Relaxed structures from a DFT study of Al at the Σ5 (210)[001] symmetric tilt grain boundary in fcc Cu

They can include metastable forms and reference structures, such as a clean host or a free molecule. Learned potentials proposed many of the starting structures, and made any amorphous part.

A periodic cell (AlCu180), relaxed in r2SCAN with the first 30 atoms held:
181
Lattice="10.727 0 0 3.5757 7.9954 0 0 0 24.6857" pbc="T T T"
Cu 2.682 3.903 0
Cu 6.257 3.903 0
Cu 9.833 3.903 0
Cu 4.47 7.901 0
Cu 8.045 7.901 0
Cu 11.621 7.901 0
Cu 4.47 2.358 1.133
Cu 8.045 2.358 1.133
Cu 11.621 2.358 1.133
Cu 6.257 6.355 1.133
Cu 9.833 6.355 1.133
Cu 13.409 6.355 1.133
Cu 2.682 0.771 1.672
Cu 6.257 0.771 1.672
Cu 9.833 0.771 1.672
Cu 4.47 4.769 1.672
Cu 8.045 4.769 1.672
Cu 11.621 4.769 1.672
Cu 2.682 0.771 23.013
Cu 6.257 0.771 23.013
Cu 9.833 0.771 23.013
Cu 4.47 4.769 23.013
Cu 8.045 4.769 23.013
Cu 11.621 4.769 23.013
Cu 4.47 2.358 23.553
Cu 8.045 2.358 23.553
Cu 11.621 2.358 23.553
Cu 6.257 6.355 23.553
Cu 9.833 6.355 23.553
Cu 13.409 6.355 23.553
Cu 4.47 7.199 2.549
Cu 8.046 7.2 2.55
Cu 2.681 3.205 2.551
Cu 6.257 3.203 2.551
Cu 9.834 3.204 2.551
Cu 11.621 7.199 2.555
Cu 0.895 1.561 3.388
Cu 4.466 1.561 3.389
Cu 8.047 1.564 3.382
Cu 2.68 5.557 3.395
Cu 6.258 5.554 3.389
Cu 9.834 5.557 3.397
Cu 4.466 3.974 4.139
Cu 8.048 3.971 4.143
Cu 11.621 3.976 4.145
Cu 6.257 7.971 4.133
Cu 9.83 7.972 4.134
Cu 13.412 7.973 4.134
Cu 2.677 2.377 4.944
Cu 6.254 2.374 4.941
Cu 9.841 2.376 4.943
Cu 4.473 6.369 4.94
Cu 8.041 6.366 4.941
Cu 11.622 6.369 4.958
Cu 4.46 0.765 5.747
Cu 8.047 0.774 5.723
Cu 0.9 0.769 5.752
Cu 2.68 4.764 5.768
Cu 6.257 4.754 5.751
Cu 9.834 4.758 5.771
Cu 4.461 3.161 6.53
Cu 8.05 3.151 6.535
Cu 11.624 3.171 6.543
Cu 6.256 7.159 6.521
Cu 9.818 7.156 6.513
Cu 13.425 7.162 6.518
Cu 2.68 1.564 7.339
Cu 6.243 1.553 7.32
Cu 9.848 1.564 7.332
Cu 4.487 5.549 7.332
Cu 8.029 5.543 7.329
Cu 11.619 5.554 7.37
Cu 11.62 7.972 8.04
Cu 6.257 3.927 8.132
Cu 8.026 7.949 8.129
Cu 4.49 7.958 8.141
Cu 9.827 3.946 8.171
Cu 2.687 3.96 8.167
Cu 8.036 2.335 8.913
Cu 4.467 2.362 8.908
Cu 11.63 2.382 8.919
Cu 6.261 6.359 8.906
Cu 9.783 6.354 8.881
Cu 13.455 6.36 8.882
Cu 2.688 0.743 9.739
Cu 6.22 0.742 9.711
Cu 9.863 0.74 9.716
Cu 4.518 4.713 9.728
Cu 7.999 4.699 9.72
Cu 11.616 4.735 9.797
Cu 11.616 7.223 10.296
Cu 6.262 3.133 10.638
Cu 9.792 3.123 10.623
Cu 2.714 3.154 10.619
Cu 4.516 7.174 10.612
Cu 8.01 7.173 10.607
Cu 8.031 1.511 11.199
Cu 0.904 1.564 11.198
Cu 4.47 1.565 11.204
Cu 9.704 5.531 11.168
Cu 2.802 5.554 11.169
Cu 6.268 5.556 11.204
Cu 2.691 0.009 12.342
Cu 6.204 0.01 12.342
Cu 9.878 0.018 12.343
Cu 8.006 3.94 12.341
Al 11.614 3.872 12.343
Cu 4.513 3.981 12.343
Cu 11.613 6.295 12.342
Cu 8.031 1.511 13.486
Cu 0.905 1.567 13.488
Cu 4.471 1.567 13.48
Cu 9.703 5.535 13.517
Cu 2.801 5.557 13.518
Cu 6.269 5.556 13.48
Cu 6.263 3.135 14.045
Cu 9.79 3.124 14.06
Cu 2.715 3.156 14.066
Cu 4.516 7.176 14.07
Cu 8.008 7.176 14.077
Cu 11.613 7.224 14.389
Cu 2.689 0.746 14.947
Cu 11.614 4.737 14.889
Cu 6.219 0.743 14.974
Cu 9.862 0.741 14.967
Cu 4.519 4.715 14.956
Cu 7.999 4.7 14.966
Cu 8.037 2.337 15.772
Cu 4.468 2.365 15.777
Cu 11.628 2.385 15.766
Cu 6.26 6.362 15.778
Cu 9.781 6.357 15.806
Cu 13.455 6.363 15.804
Cu 9.825 3.948 16.514
Cu 2.687 3.962 16.517
Cu 4.489 7.96 16.542
Cu 6.257 3.928 16.552
Cu 8.026 7.951 16.555
Cu 11.619 7.973 16.644
Cu 2.68 1.567 17.345
Cu 11.618 5.556 17.315
Cu 6.243 1.554 17.365
Cu 9.847 1.565 17.352
Cu 8.028 5.544 17.358
Cu 4.487 5.551 17.353
Cu 11.624 3.172 18.142
Cu 4.461 3.163 18.156
Cu 8.049 3.152 18.151
Cu 6.255 7.161 18.163
Cu 9.817 7.157 18.173
Cu 13.425 7.163 18.168
Cu 0.901 0.769 18.932
Cu 4.46 0.766 18.938
Cu 2.679 4.765 18.916
Cu 6.257 4.753 18.935
Cu 9.835 4.759 18.915
Cu 8.047 0.773 18.963
Cu 2.677 2.378 19.741
Cu 6.253 2.373 19.745
Cu 9.841 2.375 19.741
Cu 4.473 6.369 19.744
Cu 8.041 6.366 19.745
Cu 11.621 6.37 19.727
Cu 4.465 3.975 20.546
Cu 8.049 3.97 20.543
Cu 11.622 3.977 20.54
Cu 6.256 7.971 20.552
Cu 9.829 7.972 20.553
Cu 13.413 7.972 20.552
Cu 0.897 1.56 21.298
Cu 4.466 1.561 21.297
Cu 8.047 1.562 21.303
Cu 2.68 5.557 21.291
Cu 6.257 5.553 21.297
Cu 9.835 5.556 21.289
Cu 2.68 3.205 22.135
Cu 6.257 3.202 22.134
Cu 9.835 3.204 22.134
Cu 4.47 7.199 22.136
Cu 8.045 7.198 22.136
Cu 11.621 7.197 22.13

A slab (AlCu179), relaxed in r2SCAN with the first 30 atoms held:
180
Lattice="10.727 0 0 3.5757 7.9954 0 0 0 36.25" pbc="T T F"
Cu 2.678 0.809 16.051
Cu 6.254 0.809 16.051
Cu 9.829 0.809 16.051
Cu 4.466 4.806 16.051
Cu 8.042 4.806 16.051
Cu 11.617 4.806 16.051
Cu 4.466 2.399 16.594
Cu 8.042 2.399 16.594
Cu 11.617 2.399 16.594
Cu 6.254 6.396 16.594
Cu 9.829 6.396 16.594
Cu 13.405 6.396 16.594
Cu 2.678 3.949 17.728
Cu 6.254 3.949 17.728
Cu 9.829 3.949 17.728
Cu 4.466 7.947 17.728
Cu 8.042 7.947 17.728
Cu 11.617 7.947 17.728
Cu 4.466 2.401 18.861
Cu 8.042 2.401 18.861
Cu 11.617 2.401 18.861
Cu 6.254 6.399 18.861
Cu 9.829 6.399 18.861
Cu 13.405 6.399 18.861
Cu 2.678 0.811 19.405
Cu 6.254 0.811 19.405
Cu 9.829 0.811 19.405
Cu 4.466 4.809 19.405
Cu 8.042 4.809 19.405
Cu 11.617 4.809 19.405
Cu 0.924 1.599 6.475
Cu 4.458 1.627 6.486
Cu 8.01 1.599 6.475
Cu 2.688 5.636 6.489
Cu 6.247 5.621 6.483
Cu 9.82 5.66 6.477
Al 9.828 3.217 7.046
Cu 2.678 3.212 7.157
Cu 6.248 3.203 7.158
Cu 4.479 7.196 7.169
Cu 8.023 7.214 7.162
Cu 11.617 7.204 7.169
Cu 2.683 0.794 7.929
Cu 6.239 0.781 7.915
Cu 9.834 0.784 7.883
Cu 4.466 4.785 7.914
Cu 8.034 4.794 7.9
Cu 11.619 4.798 7.898
Cu 4.465 2.423 8.768
Cu 8.036 2.421 8.764
Cu 11.619 2.429 8.765
Cu 6.253 6.417 8.769
Cu 9.822 6.426 8.773
Cu 13.408 6.423 8.769
Cu 9.827 4.009 9.548
Cu 0.89 0.022 9.558
Cu 4.463 0.015 9.57
Cu 8.041 0.019 9.555
Cu 2.677 4.018 9.559
Cu 6.253 4.013 9.56
Cu 9.829 1.606 10.333
Cu 8.041 5.601 10.349
Cu 11.615 5.604 10.344
Cu 2.68 1.61 10.356
Cu 6.251 1.604 10.351
Cu 4.466 5.606 10.351
Cu 4.466 3.207 11.159
Cu 8.039 3.205 11.161
Cu 11.617 3.208 11.161
Cu 6.251 7.204 11.16
Cu 9.831 7.203 11.161
Cu 13.405 7.204 11.158
Cu 0.887 0.813 11.949
Cu 8.043 0.81 11.947
Cu 9.829 4.806 11.949
Cu 4.465 0.81 11.957
Cu 2.676 4.81 11.951
Cu 6.253 4.809 11.953
Cu 9.828 2.414 12.746
Cu 2.677 2.417 12.757
Cu 6.253 2.416 12.756
Cu 4.464 6.415 12.757
Cu 8.041 6.414 12.754
Cu 11.617 6.414 12.755
Cu 2.676 0.018 13.564
Cu 6.255 0.017 13.565
Cu 9.829 0.017 13.565
Cu 4.465 4.016 13.565
Cu 8.042 4.015 13.568
Cu 11.616 4.015 13.566
Cu 0.888 1.602 14.325
Cu 4.466 1.602 14.327
Cu 8.043 1.601 14.324
Cu 2.678 5.599 14.326
Cu 6.254 5.599 14.326
Cu 9.829 5.599 14.325
Cu 2.678 3.24 15.162
Cu 6.254 3.24 15.162
Cu 9.83 3.239 15.157
Cu 4.466 7.238 15.163
Cu 8.042 7.239 15.161
Cu 11.618 7.238 15.162
Cu 2.678 3.24 20.294
Cu 6.254 3.24 20.294
Cu 9.829 3.24 20.293
Cu 4.466 7.238 20.294
Cu 8.041 7.238 20.294
Cu 11.617 7.238 20.295
Cu 0.89 1.601 21.133
Cu 4.466 1.602 21.133
Cu 8.041 1.601 21.133
Cu 2.678 5.599 21.133
Cu 6.253 5.599 21.133
Cu 9.829 5.599 21.133
Cu 2.676 0.018 21.885
Cu 6.253 0.018 21.885
Cu 9.828 0.018 21.885
Cu 4.465 4.016 21.885
Cu 8.04 4.016 21.885
Cu 11.616 4.016 21.885
Cu 2.676 2.417 22.703
Cu 6.252 2.417 22.703
Cu 9.827 2.417 22.702
Cu 4.464 6.414 22.703
Cu 8.039 6.415 22.703
Cu 11.615 6.414 22.703
Cu 0.888 0.809 23.507
Cu 4.463 0.81 23.507
Cu 8.039 0.809 23.508
Cu 2.675 4.807 23.507
Cu 6.251 4.807 23.507
Cu 9.827 4.807 23.508
Cu 4.464 3.21 24.292
Cu 8.039 3.21 24.292
Cu 11.615 3.21 24.292
Cu 6.251 7.208 24.292
Cu 9.827 7.208 24.292
Cu 13.403 7.208 24.292
Cu 2.675 1.607 25.103
Cu 6.251 1.606 25.103
Cu 9.826 1.607 25.103
Cu 4.463 5.604 25.103
Cu 8.039 5.604 25.103
Cu 11.614 5.604 25.103
Cu 0.886 0.003 25.905
Cu 4.462 0.004 25.905
Cu 8.038 0.003 25.905
Cu 2.674 4.001 25.905
Cu 6.25 4.001 25.905
Cu 9.826 4.001 25.906
Cu 4.461 2.416 26.694
Cu 8.037 2.416 26.694
Cu 11.613 2.416 26.694
Cu 6.249 6.414 26.694
Cu 9.825 6.414 26.695
Cu 13.4 6.413 26.694
Cu 2.673 0.82 27.489
Cu 6.249 0.82 27.49
Cu 9.825 0.82 27.49
Cu 4.461 4.818 27.49
Cu 8.037 4.818 27.49
Cu 11.612 4.818 27.49
Cu 2.673 3.186 28.344
Cu 6.249 3.186 28.344
Cu 9.824 3.185 28.345
Cu 4.461 7.183 28.344
Cu 8.037 7.183 28.344
Cu 11.612 7.183 28.345
Cu 0.885 1.604 29.09
Cu 4.461 1.604 29.089
Cu 8.037 1.604 29.09
Cu 2.673 5.602 29.089
Cu 6.249 5.602 29.089
Cu 9.824 5.602 29.09
Cu 2.673 0.023 29.767
Cu 6.249 0.023 29.768
Cu 9.824 0.023 29.768
Cu 4.461 4.021 29.767
Cu 8.037 4.021 29.768
Cu 11.612 4.021 29.768

A slab (AlCu180), relaxed in r2SCAN with the first 30 atoms held:
181
Lattice="10.727 0 0 3.5757 7.9954 0 0 0 36.25" pbc="T T F"
Cu 2.678 0.809 16.051
Cu 6.254 0.809 16.051
Cu 9.829 0.809 16.051
Cu 4.466 4.806 16.051
Cu 8.042 4.806 16.051
Cu 11.617 4.806 16.051
Cu 4.466 2.399 16.594
Cu 8.042 2.399 16.594
Cu 11.617 2.399 16.594
Cu 6.254 6.396 16.594
Cu 9.829 6.396 16.594
Cu 13.405 6.396 16.594
Cu 2.678 3.949 17.728
Cu 6.254 3.949 17.728
Cu 9.829 3.949 17.728
Cu 4.466 7.947 17.728
Cu 8.042 7.947 17.728
Cu 11.617 7.947 17.728
Cu 4.466 2.401 18.861
Cu 8.042 2.401 18.861
Cu 11.617 2.401 18.861
Cu 6.254 6.399 18.861
Cu 9.829 6.399 18.861
Cu 13.405 6.399 18.861
Cu 2.678 0.811 19.405
Cu 6.254 0.811 19.405
Cu 9.829 0.811 19.405
Cu 4.466 4.809 19.405
Cu 8.042 4.809 19.405
Cu 11.617 4.809 19.405
Cu 0.889 1.624 6.492
Cu 4.465 1.624 6.489
Cu 8.039 1.624 6.489
Cu 2.676 5.622 6.491
Cu 6.253 5.621 6.49
Cu 9.828 5.622 6.49
Cu 2.677 3.206 7.164
Cu 6.252 3.206 7.163
Cu 9.827 3.206 7.164
Cu 4.464 7.204 7.164
Cu 8.04 7.204 7.163
Cu 11.615 7.203 7.165
Cu 2.678 0.79 7.912
Cu 6.252 0.79 7.911
Cu 9.827 0.79 7.912
Cu 4.465 4.788 7.912
Cu 8.04 4.788 7.913
Cu 11.615 4.788 7.913
Cu 4.465 2.424 8.767
Cu 8.04 2.424 8.767
Cu 11.616 2.424 8.767
Cu 6.253 6.422 8.767
Cu 9.828 6.422 8.768
Cu 13.404 6.422 8.768
Cu 0.89 0.02 9.56
Cu 4.465 0.02 9.56
Cu 8.04 0.019 9.561
Cu 2.678 4.018 9.56
Cu 6.253 4.017 9.56
Cu 9.828 4.017 9.56
Cu 2.679 1.609 10.35
Cu 6.254 1.609 10.349
Cu 9.829 1.609 10.35
Cu 4.466 5.607 10.351
Cu 8.041 5.606 10.35
Cu 11.617 5.606 10.35
Cu 4.466 3.208 11.157
Cu 8.042 3.208 11.158
Cu 11.618 3.208 11.157
Cu 6.255 7.206 11.157
Cu 9.829 7.206 11.159
Cu 13.406 7.206 11.157
Cu 0.891 0.813 11.952
Cu 4.466 0.813 11.953
Cu 8.041 0.813 11.953
Cu 2.678 4.811 11.952
Cu 6.253 4.811 11.953
Cu 9.829 4.811 11.953
Cu 2.679 2.418 12.757
Cu 6.253 2.418 12.755
Cu 9.829 2.418 12.756
Cu 4.466 6.416 12.758
Cu 8.041 6.416 12.756
Cu 11.617 6.417 12.756
Cu 2.678 0.018 13.564
Cu 6.253 0.018 13.565
Cu 9.829 0.019 13.564
Cu 4.465 4.016 13.564
Cu 8.041 4.016 13.563
Cu 11.617 4.016 13.563
Cu 0.89 1.603 14.326
Cu 4.466 1.603 14.328
Cu 8.041 1.603 14.327
Cu 2.678 5.6 14.326
Cu 6.254 5.6 14.328
Cu 9.829 5.6 14.327
Cu 2.678 3.241 15.162
Cu 6.254 3.242 15.16
Cu 9.83 3.241 15.162
Cu 4.467 7.239 15.163
Cu 8.042 7.239 15.162
Cu 11.617 7.239 15.162
Cu 2.678 3.241 20.293
Cu 6.253 3.244 20.287
Cu 9.829 3.241 20.292
Cu 4.466 7.239 20.293
Cu 8.041 7.24 20.291
Cu 11.616 7.239 20.293
Cu 0.889 1.6 21.132
Cu 4.464 1.601 21.134
Cu 8.041 1.601 21.134
Cu 2.677 5.599 21.132
Cu 6.253 5.599 21.133
Cu 9.828 5.6 21.133
Cu 2.676 0.016 21.889
Cu 6.252 0.018 21.891
Cu 9.827 0.016 21.886
Cu 4.464 4.016 21.888
Cu 8.041 4.014 21.888
Cu 11.615 4.015 21.885
Cu 2.674 2.417 22.7
Cu 6.251 2.419 22.689
Cu 9.827 2.416 22.699
Cu 4.463 6.414 22.701
Cu 8.041 6.415 22.7
Cu 11.612 6.413 22.702
Cu 0.887 0.808 23.508
Cu 4.46 0.806 23.512
Cu 8.04 0.809 23.511
Cu 2.673 4.808 23.508
Cu 6.252 4.806 23.507
Cu 9.826 4.808 23.508
Cu 4.459 3.207 24.291
Cu 8.042 3.208 24.294
Cu 11.612 3.209 24.289
Cu 6.25 7.202 24.294
Cu 9.825 7.208 24.301
Cu 13.401 7.205 24.29
Cu 2.671 1.605 25.101
Cu 6.249 1.611 25.08
Cu 9.828 1.606 25.101
Cu 4.46 5.603 25.098
Cu 8.04 5.606 25.102
Cu 11.612 5.607 25.105
Cu 8.043 0.003 25.908
Cu 2.668 4 25.898
Cu 6.25 4.001 25.893
Cu 9.829 4.004 25.903
Cu 4.463 7.993 25.902
Cu 8.03 7.994 25.912
Cu 4.453 2.408 26.698
Cu 8.044 2.409 26.699
Cu 11.611 2.412 26.69
Cu 6.248 6.402 26.703
Cu 9.825 6.418 26.708
Cu 13.4 6.413 26.694
Cu 2.669 0.814 27.49
Cu 6.247 0.819 27.456
Cu 9.826 0.819 27.491
Cu 4.448 4.817 27.484
Cu 8.049 4.821 27.489
Cu 11.61 4.822 27.491
Cu 2.662 3.19 28.337
Cu 6.25 3.222 28.264
Cu 9.83 3.201 28.337
Cu 4.46 7.177 28.339
Cu 8.033 7.178 28.366
Cu 11.613 7.187 28.363
Cu 0.881 1.609 29.085
Cu 4.417 1.594 29.124
Cu 8.081 1.599 29.129
Cu 2.681 5.592 29.089
Cu 6.241 5.594 29.106
Cu 9.819 5.614 29.127
Cu 2.645 0.012 29.78
Cu 9.849 0.006 29.78
Cu 4.46 4 29.791
Cu 8.032 4.01 29.795
Cu 11.611 4.027 29.771
Al 6.246 0.024 29.888
Cu 6.247 2.426 30.515

A slab (AlCu179), relaxed in r2SCAN with the first 30 atoms held:
180
Lattice="10.727 0 0 3.5757 7.9954 0 0 0 36.25" pbc="T T F"
Cu 2.678 0.809 16.051
Cu 6.254 0.809 16.051
Cu 9.829 0.809 16.051
Cu 4.466 4.806 16.051
Cu 8.042 4.806 16.051
Cu 11.617 4.806 16.051
Cu 4.466 2.399 16.594
Cu 8.042 2.399 16.594
Cu 11.617 2.399 16.594
Cu 6.254 6.396 16.594
Cu 9.829 6.396 16.594
Cu 13.405 6.396 16.594
Cu 2.678 3.949 17.728
Cu 6.254 3.949 17.728
Cu 9.829 3.949 17.728
Cu 4.466 7.947 17.728
Cu 8.042 7.947 17.728
Cu 11.617 7.947 17.728
Cu 4.466 2.401 18.861
Cu 8.042 2.401 18.861
Cu 11.617 2.401 18.861
Cu 6.254 6.399 18.861
Cu 9.829 6.399 18.861
Cu 13.405 6.399 18.861
Cu 2.678 0.811 19.405
Cu 6.254 0.811 19.405
Cu 9.829 0.811 19.405
Cu 4.466 4.809 19.405
Cu 8.042 4.809 19.405
Cu 11.617 4.809 19.405
Cu 0.888 1.622 6.489
Cu 4.463 1.622 6.489
Cu 8.039 1.622 6.488
Cu 2.675 5.62 6.489
Cu 6.251 5.619 6.489
Cu 9.827 5.62 6.488
Cu 2.675 3.204 7.162
Cu 6.251 3.204 7.162
Cu 9.827 3.204 7.162
Cu 4.463 7.201 7.162
Cu 8.039 7.201 7.162
Cu 11.615 7.201 7.162
Cu 2.675 0.788 7.911
Cu 6.251 0.788 7.911
Cu 9.827 0.788 7.911
Cu 4.463 4.786 7.911
Cu 8.039 4.786 7.911
Cu 11.614 4.786 7.911
Cu 4.464 2.422 8.766
Cu 8.04 2.422 8.766
Cu 11.615 2.422 8.766
Cu 6.251 6.42 8.766
Cu 9.827 6.42 8.766
Cu 13.403 6.42 8.766
Cu 0.888 0.017 9.559
Cu 4.464 0.018 9.559
Cu 8.04 0.017 9.559
Cu 2.676 4.015 9.559
Cu 6.252 4.015 9.559
Cu 9.827 4.015 9.559
Cu 2.677 1.607 10.349
Cu 6.253 1.607 10.349
Cu 9.828 1.607 10.349
Cu 4.465 5.604 10.35
Cu 8.04 5.604 10.349
Cu 11.616 5.604 10.349
Cu 4.465 3.206 11.157
Cu 8.041 3.206 11.157
Cu 11.616 3.206 11.157
Cu 6.253 7.204 11.157
Cu 9.829 7.204 11.157
Cu 13.404 7.204 11.157
Cu 0.889 0.812 11.952
Cu 4.465 0.812 11.951
Cu 8.041 0.811 11.952
Cu 2.677 4.809 11.952
Cu 6.253 4.809 11.952
Cu 9.828 4.809 11.951
Cu 2.677 2.417 12.756
Cu 6.253 2.417 12.756
Cu 9.828 2.417 12.756
Cu 4.465 6.415 12.756
Cu 8.041 6.415 12.756
Cu 11.616 6.415 12.756
Cu 2.677 0.018 13.564
Cu 6.253 0.018 13.564
Cu 9.829 0.017 13.564
Cu 4.465 4.015 13.564
Cu 8.041 4.015 13.564
Cu 11.616 4.015 13.564
Cu 0.889 1.602 14.327
Cu 4.465 1.602 14.326
Cu 8.041 1.602 14.327
Cu 2.677 5.6 14.327
Cu 6.253 5.6 14.327
Cu 9.829 5.6 14.326
Cu 2.678 3.241 15.162
Cu 6.254 3.241 15.162
Cu 9.829 3.241 15.161
Cu 4.466 7.239 15.162
Cu 8.042 7.239 15.162
Cu 11.617 7.239 15.162
Cu 2.678 3.24 20.293
Cu 6.254 3.241 20.292
Cu 9.829 3.241 20.292
Cu 4.466 7.239 20.293
Cu 8.042 7.239 20.293
Cu 11.617 7.239 20.293
Cu 0.889 1.602 21.134
Cu 4.467 1.602 21.133
Cu 8.04 1.601 21.134
Cu 2.677 5.6 21.132
Cu 6.254 5.599 21.132
Cu 9.83 5.598 21.135
Cu 2.679 0.018 21.884
Cu 6.253 0.017 21.887
Cu 9.827 0.018 21.888
Cu 4.465 4.016 21.884
Cu 8.041 4.016 21.886
Cu 11.616 4.015 21.886
Cu 2.677 2.417 22.702
Cu 6.253 2.418 22.702
Cu 9.827 2.416 22.702
Cu 4.463 6.417 22.701
Cu 8.042 6.415 22.701
Cu 11.614 6.415 22.702
Cu 0.889 0.81 23.509
Cu 4.465 0.81 23.507
Cu 8.037 0.808 23.511
Cu 2.675 4.808 23.505
Cu 6.251 4.809 23.505
Cu 9.828 4.803 23.515
Cu 4.464 3.213 24.29
Cu 8.04 3.21 24.295
Cu 11.614 3.211 24.294
Cu 6.253 7.209 24.288
Cu 9.827 7.204 24.295
Cu 13.401 7.208 24.294
Cu 2.678 1.61 25.1
Cu 6.251 1.607 25.104
Cu 9.825 1.606 25.1
Cu 4.463 5.61 25.097
Cu 8.039 5.603 25.099
Cu 11.615 5.606 25.103
Cu 0.892 0.013 25.904
Cu 4.465 0.003 25.903
Cu 8.033 0.004 25.914
Cu 2.678 4.009 25.901
Cu 6.25 4.007 25.901
Cu 9.827 4 25.931
Cu 4.464 2.42 26.687
Cu 8.029 2.417 26.7
Cu 11.622 2.422 26.699
Cu 6.249 6.422 26.685
Cu 9.825 6.412 26.703
Cu 13.406 6.428 26.693
Cu 2.689 0.828 27.492
Cu 6.238 0.817 27.497
Cu 9.825 0.827 27.492
Cu 4.462 4.832 27.482
Cu 8.024 4.83 27.493
Cu 11.629 4.841 27.495
Cu 2.693 3.208 28.336
Cu 6.229 3.196 28.339
Cu 4.474 7.213 28.34
Cu 8.034 7.185 28.344
Al 9.829 3.177 28.433
Cu 11.608 7.194 28.366
Cu 0.941 1.613 29.113
Cu 4.458 1.617 29.099
Cu 7.991 1.604 29.112
Cu 2.703 5.648 29.089
Cu 6.226 5.625 29.084
Cu 9.821 5.611 29.12
Cu 2.697 0.021 29.788
Cu 6.222 0.025 29.789
Cu 9.834 0.074 29.77
Cu 4.459 4.04 29.776
Cu 7.977 4.048 29.791
Cu 11.678 4.062 29.791
